Relaxed point defects in Ba3Nb6Si4O26 (P31m)

Each is one defect in a periodic cell, named by the atoms that it adds and removes. Nearby atoms may have rearranged, and its site needn't be the most stable one. Unless it was free, the lattice is the bulk crystal's, which may come from another functional.

One interstitial Si atom (Ba9Nb18O78Si13, charge +4), loosely relaxed in r2SCAN:
118
Lattice="9.0224 0 -7.8255 -4.5112 7.8137 -7.8255 4.5112 7.8137 7.8255" pbc="T T T"
Si 4.511 7.814 -15.137
Nb 5.664 5.816 -13.472
Nb 2.206 7.815 -13.473
Nb 5.663 9.81 -13.473
O 5.783 5.612 -11.711
O 1.97 7.815 -11.711
O 5.782 10.014 -11.712
O 3.694 6.398 -9.951
O 3.693 9.232 -9.953
O 6.146 7.815 -9.949
Nb 5.575 5.971 -9.643
Nb 2.384 7.815 -9.644
Nb 5.574 9.657 -9.644
O 5.081 3.991 -9.518
O 7.537 5.41 -9.519
O 0.916 6.398 -9.517
O 0.915 9.231 -9.518
O 7.536 10.22 -9.519
O 5.083 11.638 -9.52
Ba 7.239 3.09 -7.894
Ba -0.939 7.815 -7.896
Ba 7.237 12.535 -7.895
Ba 2.699 4.674 -7.811
O 5.497 6.105 -7.785
O 2.541 7.816 -7.785
Ba 8.136 7.814 -7.811
O 5.494 9.522 -7.785
Ba 2.699 10.953 -7.81
O 5.473 1.436 -6.175
O 9.552 3.791 -6.175
O 5.066 3.997 -6.158
O 7.538 5.423 -6.159
O -1.493 5.459 -6.174
O 0.927 6.387 -6.161
O 0.923 9.237 -6.16
O -1.494 10.17 -6.174
O 7.538 10.204 -6.161
O 5.071 11.632 -6.158
O 9.551 11.836 -6.172
O 5.473 14.193 -6.173
O 8.301 1.25 -5.973
O -3.068 7.813 -5.974
O 8.301 14.378 -5.972
Nb 5.597 5.932 -5.688
Nb 2.34 7.813 -5.69
Nb 5.596 9.693 -5.691
O 3.704 6.416 -5.636
O 6.123 7.814 -5.638
O 3.704 9.212 -5.637
Si 4.502 2.613 -5.537
Si 0.013 5.208 -5.536
Si 9.018 5.221 -5.537
Si 0.012 10.419 -5.536
Si 9.016 10.406 -5.535
Si 4.503 13.013 -5.535
O 1.36 2.355 -4.007
O 10.813 7.813 -4.006
O 1.362 13.27 -4.005
O 4.494 2.557 -3.934
O -0.031 5.175 -3.933
O 9.071 5.203 -3.933
O 5.854 5.49 -3.893
O 1.826 7.814 -3.893
O 5.854 10.139 -3.893
O 9.066 10.426 -3.932
O -0.031 10.454 -3.933
O 4.495 13.069 -3.932
Si 4.489 2.585 -2.321
Si -0.005 5.182 -2.32
Si 9.051 5.221 -2.32
Si -0.006 10.448 -2.32
Si 9.049 10.408 -2.319
Si 4.49 13.043 -2.319
Nb 1.077 1.866 -2.214
O 3.707 6.422 -2.177
O 6.119 7.814 -2.175
Nb 11.38 7.814 -2.214
O 3.707 9.208 -2.177
Nb 1.077 13.763 -2.21
Nb 5.594 5.938 -2.001
Nb 2.345 7.815 -2.004
Nb 5.594 9.69 -2.005
O 3.001 2.362 -1.679
O 0.545 3.78 -1.681
O 5.034 3.984 -1.703
O 7.567 5.447 -1.701
O 0.934 6.352 -1.7
O 9.988 6.397 -1.677
O 9.989 9.232 -1.679
O 0.931 9.275 -1.7
O 7.566 10.182 -1.699
O 5.037 11.645 -1.701
O 0.545 11.848 -1.679
O 3.002 13.267 -1.678
O 0.781 1.351 -0.141
Ba 2.728 4.728 -0.075
Ba 8.075 7.815 -0.074
O 11.971 7.812 -0.139
Ba 2.729 10.899 -0.075
O 0.782 14.274 -0.139
O 5.522 6.062 -0.027
O 2.491 7.815 -0.027
O 5.519 9.564 -0.028
O 5.026 3.989 1.619
O 7.565 5.454 1.619
O 0.944 6.346 1.617
O 0.942 9.279 1.62
O 7.565 10.169 1.616
O 5.025 11.637 1.619
Nb 2.357 7.814 1.948
Nb 5.588 9.679 1.946
Nb 5.589 5.947 1.953
O 3.708 6.422 2.126
O 6.119 7.813 2.125
O 3.708 9.205 2.126
O 3.699 6.406 5.433
O 6.137 7.814 5.432
O 3.699 9.221 5.433

O in place of one Ba atom (Ba8Nb18O79Si12, charge -2), loosely relaxed in r2SCAN:
117
Lattice="9.0224 0 -7.8255 -4.5112 7.8137 -7.8255 4.5112 7.8137 7.8255" pbc="T T T"
Nb 5.655 5.948 -13.549
Nb 2.384 7.804 -13.536
Nb 5.646 9.688 -13.539
O 5.778 5.547 -11.745
O 1.935 7.807 -11.75
O 5.773 10.09 -11.745
O 3.644 6.392 -9.983
O 6.144 7.803 -10.03
O 3.678 9.19 -9.969
Nb 5.511 5.975 -9.761
Nb 5.526 9.646 -9.757
Nb 2.216 7.784 -9.704
O 0.849 6.358 -9.577
O 0.952 9.296 -9.574
O 7.543 10.193 -9.551
O 5.05 3.982 -9.528
O 7.514 5.425 -9.547
O 5.083 11.642 -9.535
O 5.492 6.088 -7.862
O 5.523 9.52 -7.864
Ba 7.285 12.515 -7.851
Ba 7.189 3.099 -7.816
Ba 2.729 4.726 -7.81
O 2.52 7.793 -7.847
Ba 8.059 7.836 -7.848
Ba 2.694 10.887 -7.832
O 5.438 1.424 -6.184
O 3.03 2.383 -6.183
O 9.572 3.819 -6.2
O 5.056 3.993 -6.199
O 7.531 5.416 -6.191
O 9.942 6.381 -6.19
O 9.941 9.232 -6.165
O 7.541 10.202 -6.183
O 5.068 11.625 -6.213
O 9.572 11.805 -6.181
O 3.034 13.231 -6.189
O 5.439 14.197 -6.187
O -1.499 5.349 -6.131
O 0.982 6.333 -6.139
O 0.973 9.295 -6.138
O -1.501 10.285 -6.135
O 8.213 1.417 -5.735
Nb 5.573 5.948 -5.713
O 3.709 6.435 -5.701
Nb 2.252 7.819 -5.733
O 6.165 7.807 -5.721
O 3.71 9.196 -5.73
Nb 5.576 9.687 -5.72
O 8.22 14.206 -5.736
Si 4.516 2.601 -5.562
Si 0.001 5.192 -5.565
Si 9.012 5.2 -5.569
O -2.924 7.821 -5.628
Si -0.002 10.441 -5.554
Si 4.523 13.013 -5.569
Si 9.016 10.42 -5.548
O 4.516 2.627 -3.958
O 9.022 5.203 -3.958
O 4.523 12.966 -3.967
O 1.252 2.37 -3.936
O 0.007 5.187 -3.949
O 5.805 5.539 -3.924
O 1.909 7.829 -3.915
O 10.946 7.787 -3.911
O 5.824 10.035 -3.929
O 9.026 10.41 -3.94
O 0.014 10.472 -3.944
O 1.27 13.333 -3.927
Si 4.526 12.922 -2.353
Si 4.493 2.615 -2.347
Si 9.031 5.206 -2.345
Si -0.036 5.277 -2.346
Si 9.061 10.387 -2.328
Si -0.003 10.458 -2.332
O 3.683 6.41 -2.177
O 6.178 7.791 -2.211
O 3.714 9.259 -2.169
O 2.708 15.142 -2.162
Nb 1.056 2.015 -1.864
Nb 5.585 5.964 -1.925
Nb 11.492 7.76 -1.92
Nb 2.381 7.851 -1.927
Nb 5.622 9.656 -1.906
Nb 1.277 13.763 -1.866
O 2.991 2.448 -1.787
O 3.037 12.721 -1.766
O 0.56 3.921 -1.666
O 5.032 3.998 -1.695
O 7.547 5.386 -1.717
O 9.937 6.394 -1.724
O 0.871 6.459 -1.73
O 10.013 9.248 -1.707
O 0.936 9.283 -1.715
O 7.599 10.118 -1.685
O 5.307 11.633 -1.749
O 0.526 11.833 -1.67
O 0.947 1.758 -0.038
Ba 2.756 4.742 0.025
O 5.518 6.108 -0.045
O 2.511 7.821 -0.036
Ba 8.151 7.809 -0.01
O 11.553 7.803 -0.03
O 5.512 9.504 -0.031
O 1.013 13.915 -0.031
Ba 2.701 10.857 0.058
O 5.063 4.012 1.612
O 5.06 11.618 1.606
Nb 5.615 5.929 2.134
O 3.698 6.4 2.092
Nb 2.335 7.8 2.125
O 3.7 9.201 2.125
Nb 5.604 9.701 2.139
O 6.145 7.817 2.152
O 5.915 7.9 5.295
O 3.719 9.272 5.639
O 3.75 6.39 5.686

O in place of one Ba atom (Ba8Nb18O79Si12, charge -4), loosely relaxed in r2SCAN:
117
Lattice="9.0224 0 -7.8255 -4.5112 7.8137 -7.8255 4.5112 7.8137 7.8255" pbc="T T T"
Nb 5.609 5.933 -13.615
Nb 5.656 9.658 -13.6
Nb 2.386 7.813 -13.546
O 1.86 7.848 -11.751
O 5.777 10.068 -11.782
O 5.776 5.509 -11.719
O 3.652 6.404 -9.985
O 6.146 7.796 -10.037
O 3.678 9.187 -9.996
Nb 5.53 5.945 -9.843
Nb 5.534 9.643 -9.803
Nb 2.21 7.786 -9.748
O 0.868 6.338 -9.614
O 0.942 9.307 -9.573
O 7.544 10.201 -9.579
O 5.071 11.632 -9.561
O 5.042 3.956 -9.535
O 7.535 5.423 -9.548
O -1.724 7.069 -8.738
O 5.512 6.048 -7.873
O 2.489 7.804 -7.867
Ba 8.035 7.812 -7.885
O 5.527 9.514 -7.896
Ba 2.703 10.89 -7.868
Ba 7.345 12.53 -7.909
Ba 7.236 3.101 -7.848
Ba 2.741 4.746 -7.84
O 5.073 11.623 -6.272
O 5.446 14.206 -6.254
O 5.4 1.416 -6.177
O 3.006 2.416 -6.198
O 9.574 3.812 -6.208
O 5.051 3.988 -6.199
O 7.549 5.426 -6.189
O 9.91 9.176 -6.157
O 7.538 10.187 -6.189
O 3.048 13.232 -6.189
O -1.521 5.353 -6.118
O 0.964 6.343 -6.142
O 0.975 9.321 -6.139
O -1.486 10.304 -6.134
O 9.597 11.741 -6.074
Nb 5.569 5.949 -5.774
Nb 2.246 7.823 -5.765
O 6.16 7.812 -5.752
O 3.699 9.21 -5.768
Nb 5.572 9.686 -5.76
O 8.209 1.422 -5.708
O 3.699 6.443 -5.73
Si 4.494 2.603 -5.569
Si -0.017 5.198 -5.573
Si 9.028 5.195 -5.578
O -2.929 7.804 -5.614
Si 4.558 13.016 -5.623
O 8.175 14.201 -5.575
Si 9.001 10.361 -5.513
Si 0.009 10.469 -5.543
O 1.226 2.433 -3.972
O 4.483 2.629 -3.962
O 0.007 5.173 -3.96
O 9.055 5.219 -3.967
O 5.8 5.558 -3.961
O 5.794 10.034 -3.961
O 4.656 12.988 -4.027
O 1.918 7.837 -3.94
O 10.982 7.785 -3.908
O 8.976 10.3 -3.906
O 0.032 10.508 -3.935
O 1.35 13.493 -3.888
Si 9.058 5.219 -2.351
Si 4.56 12.903 -2.417
Si 4.479 2.623 -2.348
Si -0.011 5.213 -2.346
Si 9.029 10.354 -2.294
Si 0.018 10.509 -2.313
O 3.69 6.418 -2.192
O 6.192 7.804 -2.247
O 3.695 9.263 -2.198
O 3.033 12.634 -2.006
Nb 1.082 1.839 -1.93
Nb 5.591 5.973 -1.948
Nb 2.362 7.842 -1.938
Nb 11.534 7.805 -1.9
Nb 5.596 9.644 -1.923
O 2.986 2.492 -1.775
O 0.886 6.436 -1.757
O 5.332 11.633 -1.773
O 0.584 3.881 -1.67
O 5.059 4.004 -1.718
O 7.568 5.409 -1.741
O 9.983 6.377 -1.718
O 0.924 9.276 -1.73
O 7.557 10.146 -1.657
Nb 1.501 13.986 -1.722
O 9.925 9.199 -1.643
O 0.544 11.851 -1.621
O 5.547 6.122 -0.077
O 2.512 7.827 -0.051
O 5.463 9.505 -0.056
O 0.93 1.693 -0.046
Ba 2.731 4.713 -0.024
Ba 8.136 7.805 -0.029
O 11.569 7.837 0.021
Ba 2.651 10.888 0.013
O 0.747 13.762 0.132
O 5.089 4.04 1.639
O 0.941 6.366 1.617
O 5.037 11.638 1.558
O 3.713 6.403 2.09
Nb 2.347 7.788 2.126
O 6.155 7.852 2.107
O 3.677 9.224 2.106
Nb 5.58 9.727 2.118
Nb 5.642 5.952 2.181
O 5.833 7.981 5.15
O 3.595 9.398 5.677
O 3.814 6.513 5.775

O in place of one Ba atom (Ba8Nb18O79Si12, charge -1, atomic moments summing to 0.8 μB), loosely relaxed in r2SCAN:
117
Lattice="9.0224 0 -7.8255 -4.5112 7.8137 -7.8255 4.5112 7.8137 7.8255" pbc="T T T"
Nb 5.654 5.939 -13.531
Nb 2.387 7.802 -13.532
Nb 5.646 9.689 -13.546
O 1.943 7.788 -11.75
O 5.764 5.548 -11.738
O 5.764 10.074 -11.748
O 3.603 6.37 -9.972
O 6.099 7.797 -10.036
O 3.637 9.19 -9.959
Nb 5.484 9.632 -9.761
Nb 5.47 5.977 -9.744
Nb 2.181 7.774 -9.687
O 0.779 6.371 -9.573
O 0.899 9.268 -9.556
O 7.522 10.158 -9.551
O 5.052 3.975 -9.527
O 7.487 5.453 -9.538
O 5.071 11.636 -9.546
O 5.461 6.087 -7.852
O 5.506 9.521 -7.867
Ba 7.17 3.112 -7.79
Ba 2.73 4.715 -7.792
O 2.511 7.777 -7.843
Ba 8.039 7.84 -7.837
Ba 2.701 10.891 -7.83
Ba 7.226 12.488 -7.837
O 5.442 1.416 -6.181
O 3.037 2.389 -6.186
O 0.558 3.804 -6.182
O 9.567 3.82 -6.204
O 5.063 3.99 -6.187
O 7.529 5.428 -6.194
O 9.95 6.38 -6.194
O 9.955 9.234 -6.168
O 0.966 9.29 -6.156
O 7.543 10.193 -6.19
O 5.073 11.62 -6.222
O 0.568 11.83 -6.168
O 9.574 11.804 -6.208
O 3.045 13.23 -6.209
O 5.452 14.193 -6.209
O -1.5 5.34 -6.138
O 0.971 6.34 -6.139
O -1.499 10.288 -6.147
O 8.229 14.202 -5.775
O 8.216 1.409 -5.747
Nb 5.563 5.949 -5.711
O 3.704 6.434 -5.681
O -2.923 7.815 -5.65
Nb 2.247 7.819 -5.725
O 6.155 7.805 -5.716
O 3.704 9.198 -5.73
Nb 5.568 9.678 -5.728
Si 4.521 2.595 -5.558
Si -0.005 5.2 -5.557
Si 9.009 5.203 -5.573
Si -0.004 10.431 -5.556
Si 9.018 10.423 -5.561
Si 4.532 13.013 -5.588
O 4.513 2.613 -3.953
O 9.019 5.209 -3.963
O 9.034 10.427 -3.954
O 4.539 12.977 -3.985
O 1.284 2.273 -3.927
O -0.011 5.207 -3.941
O 5.805 5.53 -3.919
O 1.905 7.846 -3.909
O 10.958 7.782 -3.914
O 5.82 10.04 -3.934
O 0.007 10.438 -3.944
O 1.347 13.462 -3.928
Si 9.035 5.208 -2.353
Si 4.532 12.899 -2.375
Si 4.485 2.62 -2.343
Si -0.07 5.348 -2.347
Si -0.035 10.394 -2.34
Si 9.072 10.385 -2.343
O 3.68 6.397 -2.18
O 6.17 7.787 -2.211
O 3.722 9.27 -2.17
O 2.745 15.257 -1.996
Nb 1.023 2.144 -1.875
Nb 5.592 5.957 -1.937
Nb 11.497 7.758 -1.922
Nb 2.404 7.852 -1.923
Nb 5.636 9.65 -1.924
Nb 1.217 13.613 -1.873
O 2.977 2.498 -1.779
O 5.328 11.638 -1.754
O 3.022 12.683 -1.837
O 0.55 3.997 -1.652
O 5.059 3.989 -1.692
O 7.558 5.411 -1.715
O 9.968 6.379 -1.732
O 0.842 6.518 -1.733
O 10.04 9.248 -1.736
O 0.948 9.289 -1.691
O 7.614 10.097 -1.696
O 0.477 11.803 -1.694
O 0.945 1.785 -0.059
O 1.079 13.899 -0.063
O 5.515 6.093 -0.045
O 2.534 7.815 -0.035
Ba 8.16 7.804 -0.03
O 11.562 7.81 -0.047
O 5.514 9.531 -0.037
Ba 2.777 4.772 0.052
Ba 2.739 10.825 0.079
Nb 5.624 5.946 2.093
O 3.718 6.409 2.104
Nb 2.333 7.799 2.122
O 6.181 7.821 2.1
O 3.718 9.19 2.124
Nb 5.612 9.69 2.108
O 6.052 7.885 5.48
O 3.761 9.25 5.619
O 3.784 6.385 5.679

O in place of one Ba atom (Ba8Nb18O79Si12, charge -3, atomic moments summing to 0.9 μB), loosely relaxed in r2SCAN:
117
Lattice="9.0224 0 -7.8255 -4.5112 7.8137 -7.8255 4.5112 7.8137 7.8255" pbc="T T T"
Nb 5.655 5.95 -13.562
Nb 2.378 7.831 -13.555
Nb 5.645 9.69 -13.553
O 5.8 5.542 -11.751
O 1.936 7.844 -11.768
O 5.798 10.084 -11.749
O 3.751 6.459 -10.002
O 6.178 7.812 -10.016
O 3.681 9.22 -10.007
Nb 5.571 5.969 -9.774
Nb 5.523 9.645 -9.764
O 1.15 6.213 -9.677
Nb 2.247 7.78 -9.731
O 0.928 9.262 -9.593
O 5.085 3.979 -9.53
O 7.559 5.421 -9.544
O 7.522 10.131 -9.536
O 5.076 11.651 -9.546
O 5.532 6.092 -7.857
O 2.539 7.824 -7.856
Ba 8.056 7.841 -7.853
O 5.48 9.541 -7.859
Ba 2.703 10.902 -7.856
Ba 7.27 12.55 -7.87
Ba 7.253 3.109 -7.837
Ba 2.716 4.756 -7.844
O 5.425 1.44 -6.181
O 3.025 2.411 -6.19
O 0.561 3.806 -6.194
O 9.581 3.837 -6.17
O 5.062 4.01 -6.193
O 7.542 5.436 -6.175
O 0.983 6.337 -6.156
O 9.94 6.4 -6.203
O 0.966 9.3 -6.164
O 7.526 10.208 -6.189
O -1.503 10.286 -6.17
O 5.064 11.651 -6.202
O 9.564 11.798 -6.152
O 3.026 13.237 -6.184
O 5.429 14.218 -6.188
O -1.487 5.341 -6.114
O 9.923 9.232 -6.149
Nb 2.251 7.83 -5.753
O 8.225 14.224 -5.755
O 8.214 1.436 -5.707
Nb 5.575 5.964 -5.737
O 3.71 6.449 -5.716
O 6.155 7.835 -5.713
O 3.699 9.215 -5.711
Nb 5.564 9.712 -5.713
Si 4.51 2.621 -5.562
Si 0.014 5.199 -5.551
Si 9.022 5.223 -5.557
O -2.923 7.816 -5.641
Si -0.012 10.441 -5.575
Si 4.515 13.038 -5.552
Si 8.993 10.419 -5.537
O 4.495 2.644 -3.957
O -0.026 10.438 -3.965
O 4.515 13.022 -3.954
O 1.203 13.462 -3.953
O 1.269 2.289 -3.919
O 0.043 5.201 -3.941
O 9.042 5.253 -3.948
O 5.811 5.572 -3.934
O 1.891 7.837 -3.932
O 10.953 7.79 -3.917
O 5.799 10.104 -3.922
O 8.982 10.409 -3.931
Si -0.055 10.459 -2.353
Si 4.502 2.628 -2.341
Si 0.017 5.223 -2.329
Si 9.051 5.236 -2.334
Si 9.022 10.409 -2.318
Si 4.392 13.026 -2.326
O 3.684 6.428 -2.176
O 6.149 7.848 -2.196
O 3.701 9.25 -2.202
O 2.762 12.28 -2.129
Nb 5.593 6.011 -1.95
Nb 1.113 1.83 -1.869
Nb 11.507 7.826 -1.924
Nb 2.361 7.862 -1.941
Nb 5.566 9.746 -1.898
Nb 1.288 13.723 -1.879
O 3.008 2.496 -1.754
O 0.601 3.877 -1.671
O 5.09 4.003 -1.711
O 7.565 5.444 -1.72
O 0.896 6.448 -1.721
O 9.976 6.392 -1.695
O 9.899 9.215 -1.703
O 0.945 9.341 -1.725
O 7.536 10.252 -1.687
O 0.303 11.896 -1.734
O 3.298 14.159 -1.673
O 5.073 11.673 -1.627
O 5.523 6.118 -0.064
O 0.908 1.77 -0.005
Ba 2.727 4.711 -0.028
Ba 8.137 7.827 -0.03
O 2.491 7.883 -0.047
O 11.537 7.865 -0.019
O 5.485 9.523 -0.032
O 1.042 13.771 -0.023
Ba 2.69 10.858 0.1
O 5.069 4.016 1.62
O 3.68 6.408 2.037
Nb 5.6 5.947 2.082
Nb 2.332 7.806 2.117
O 6.161 7.829 2.093
O 3.699 9.21 2.129
Nb 5.608 9.707 2.138
O 5.95 7.865 5.55
O 3.774 6.482 5.717
O 3.639 9.359 5.656

O in place of one Ba atom (Ba8Nb18O79Si12, charge +1, atomic moments summing to 0.9 μB), loosely relaxed in r2SCAN:
117
Lattice="9.0224 0 -7.8255 -4.5112 7.8137 -7.8255 4.5112 7.8137 7.8255" pbc="T T T"
Nb 5.642 5.952 -13.572
Nb 2.375 7.839 -13.503
Nb 5.645 9.702 -13.533
O 5.839 5.623 -11.784
O 1.922 7.836 -11.738
O 5.828 10.059 -11.738
O 3.772 6.513 -10.08
O 3.725 9.32 -9.982
O 6.213 7.886 -9.948
Nb 5.572 6.026 -9.748
Nb 2.391 7.902 -9.697
Nb 5.607 9.723 -9.718
O 1.196 6.258 -9.57
O 0.932 9.232 -9.565
O 5.055 4.044 -9.538
O 7.54 5.463 -9.529
O -1.302 7.217 -9.537
O 7.584 10.34 -9.493
O 5.128 11.714 -9.509
Ba 2.741 4.726 -7.799
O 5.497 6.109 -7.848
O 2.629 7.845 -7.849
Ba 8.071 7.801 -7.784
O 5.53 9.61 -7.818
Ba 2.701 10.92 -7.778
Ba 7.197 3.178 -7.735
Ba 7.131 12.481 -7.667
O -1.519 5.368 -6.258
O 5.44 1.439 -6.206
O 3.028 2.401 -6.194
O 0.545 3.817 -6.15
O 9.558 3.833 -6.183
O 5.058 4.003 -6.172
O 7.521 5.442 -6.17
O 0.964 6.354 -6.221
O 9.935 6.396 -6.165
O 0.968 9.287 -6.203
O 9.946 9.257 -6.2
O -1.515 10.297 -6.2
O 9.561 11.821 -6.222
O 5.433 14.222 -6.2
O 7.525 10.2 -6.134
O 5.022 11.648 -6.142
O 0.57 11.831 -6.071
O -2.935 7.829 -5.757
O 8.21 1.433 -5.724
Nb 5.544 5.96 -5.706
O 3.689 6.425 -5.693
Nb 2.227 7.815 -5.731
O 6.127 7.826 -5.667
O 3.696 9.197 -5.666
Nb 5.545 9.684 -5.683
O 8.214 14.235 -5.742
Si 4.51 2.602 -5.557
Si -0.039 5.242 -5.618
Si -0.027 10.397 -5.581
Si 9.019 10.438 -5.564
Si 4.495 13.066 -5.568
Si 9 5.216 -5.543
O 4.497 2.59 -3.951
O -0.077 5.285 -4.005
O -0.061 10.294 -3.975
O 9.081 10.456 -3.959
O 4.496 13.099 -3.954
O 1.341 2.084 -3.929
O 9.004 5.219 -3.937
O 5.807 5.537 -3.906
O 1.853 7.786 -3.926
O 10.936 7.848 -3.928
O 5.803 10.15 -3.89
O 1.324 13.671 -3.879
Si -0.06 5.227 -2.407
Si -0.001 10.308 -2.381
Si 9.058 10.468 -2.357
Si 4.706 13.04 -2.385
Si 4.499 2.572 -2.342
Si 9.001 5.23 -2.334
O 3.695 6.35 -2.198
O 6.131 7.788 -2.165
O 3.687 9.16 -2.193
Nb 5.578 9.616 -1.963
Nb 0.634 13.582 -2.024
O 1.969 15.418 -1.961
Nb 1.084 1.946 -1.883
O 0.352 3.722 -1.883
Nb 5.571 5.898 -1.948
Nb 2.365 7.75 -1.938
Nb 11.336 7.787 -1.916
O 0.818 11.665 -1.9
O 2.989 2.402 -1.761
O 10.113 9.357 -1.758
O 5.038 3.95 -1.686
O 7.519 5.369 -1.691
O 0.984 6.233 -1.709
O 9.804 6.51 -1.728
O 0.839 9.108 -1.716
O 7.589 10.177 -1.732
O 4.832 11.62 -1.698
O 3.177 13.614 -1.72
O 0.827 13.826 -0.192
O 0.887 1.81 -0.056
O 11.555 7.813 -0.076
O 5.517 9.604 -0.072
Ba 2.725 4.728 0.041
O 5.473 6.042 -0.024
O 2.496 7.781 -0.047
Ba 8.083 7.854 0.004
Ba 2.735 10.846 0.039
O 7.52 5.454 1.656
O 6.132 7.833 1.976
Nb 5.576 5.979 2.053
O 3.682 6.41 2.109
Nb 2.31 7.826 2.102
O 3.696 9.217 2.069
Nb 5.596 9.719 2.083
O 3.326 5.94 5.598
O 4.099 8.557 5.551

O in place of one Nb atom (Ba9Nb17O79Si12, charge +1, atomic moments summing to 1.6 μB), loosely relaxed in r2SCAN:
117
Lattice="9.0224 0 -7.8255 -4.5112 7.8137 -7.8255 4.5112 7.8137 7.8255" pbc="T T T"
Nb 5.587 5.911 -13.533
Nb 2.321 7.809 -13.489
Nb 5.574 9.687 -13.539
O 5.857 10.074 -11.75
O 5.815 5.556 -11.744
O 1.862 7.837 -11.733
O 3.67 6.401 -10.017
O 6.159 7.806 -10.009
O 3.701 9.262 -10.037
Nb 5.538 5.954 -9.756
Nb 5.566 9.649 -9.785
Nb 2.351 7.843 -9.702
O 5.083 3.975 -9.568
O 5.13 11.65 -9.556
O 7.518 5.355 -9.545
O 0.852 6.49 -9.548
O 0.948 9.33 -9.537
O 7.568 10.232 -9.522
O 5.483 6.075 -7.862
O 2.539 7.843 -7.87
Ba 8.054 7.776 -7.854
O 5.513 9.558 -7.874
Ba 7.223 3.126 -7.803
Ba 2.713 4.763 -7.798
Ba -0.936 7.813 -7.822
Ba 2.719 10.882 -7.808
Ba 7.24 12.478 -7.793
O 5.428 1.427 -6.203
O 0.545 3.826 -6.156
O 9.574 3.83 -6.192
O 5.027 3.994 -6.206
O -1.484 5.433 -6.159
O 7.524 5.435 -6.151
O 0.926 6.398 -6.183
O 0.909 9.262 -6.241
O -1.506 10.202 -6.223
O 7.548 10.171 -6.164
O 5.067 11.649 -6.21
O 9.589 11.776 -6.179
O 3.018 13.24 -6.201
O 5.431 14.216 -6.207
Nb 5.547 9.675 -5.775
O 8.197 1.421 -5.678
Nb 5.523 5.944 -5.72
O 3.675 6.423 -5.652
O -2.916 7.81 -5.727
O 6.109 7.81 -5.725
O 3.683 9.249 -5.715
O 8.202 14.215 -5.686
Si 4.48 2.596 -5.586
Si 9.018 5.225 -5.574
Nb 2.246 7.849 -5.563
Si -0.026 10.424 -5.603
Si 9.04 10.37 -5.577
Si 4.507 13.033 -5.576
Si 0 5.228 -5.537
O 1.248 2.177 -3.954
O 4.466 2.595 -3.98
O 9.091 5.258 -3.964
O 9.1 10.324 -3.967
O -0.026 10.416 -3.997
O 4.513 13.058 -3.971
O 0.046 5.275 -3.928
O 5.75 5.556 -3.912
O 10.911 7.803 -3.868
O 1.762 7.977 -3.891
O 5.745 10.088 -3.946
O 1.278 13.397 -3.947
Si 4.49 2.628 -2.374
Si 9.098 5.213 -2.361
Si -0.016 10.429 -2.403
Si 9.074 10.387 -2.357
Si 4.54 13.062 -2.363
Si -0.009 5.197 -2.325
O 3.569 6.445 -2.291
O 6.085 7.813 -2.194
O 3.681 9.537 -2.241
Nb 5.635 9.743 -1.987
Nb 1.065 1.828 -1.918
Nb 5.724 5.942 -1.934
Nb 1.09 13.757 -1.919
O 0.559 3.781 -1.774
O 4.973 4.054 -1.766
O 7.589 5.387 -1.751
Nb 11.439 7.797 -1.826
O 0.612 11.771 -1.766
O 3.022 2.375 -1.736
O 9.942 6.405 -1.677
O 0.804 9.181 -1.688
O 9.977 9.23 -1.675
O 7.591 10.177 -1.735
O 5.247 11.749 -1.74
O 3.05 13.172 -1.729
O 2.792 7.344 -1.634
O 0.805 6.314 -1.461
O 3.088 7.465 -0.367
O 5.534 6.063 -0.078
O 5.411 9.57 -0.104
O 0.975 1.722 -0.036
Ba 2.68 4.642 -0.031
Ba 8.101 7.839 0.015
O 11.609 7.818 0.013
Ba 2.713 10.928 -0.049
O 1.005 13.853 -0.036
O 5.039 4.006 1.609
O 0.935 6.405 1.606
O 0.95 9.197 1.569
O 7.51 10.181 1.597
O 6.106 7.81 2.034
O 3.654 9.175 1.999
Nb 5.587 5.929 2.092
O 3.668 6.418 2.061
Nb 5.562 9.693 2.08
Nb 2.292 7.787 2.225
O 3.693 9.208 5.623
O 3.695 6.36 5.662
O 6.17 7.787 5.657
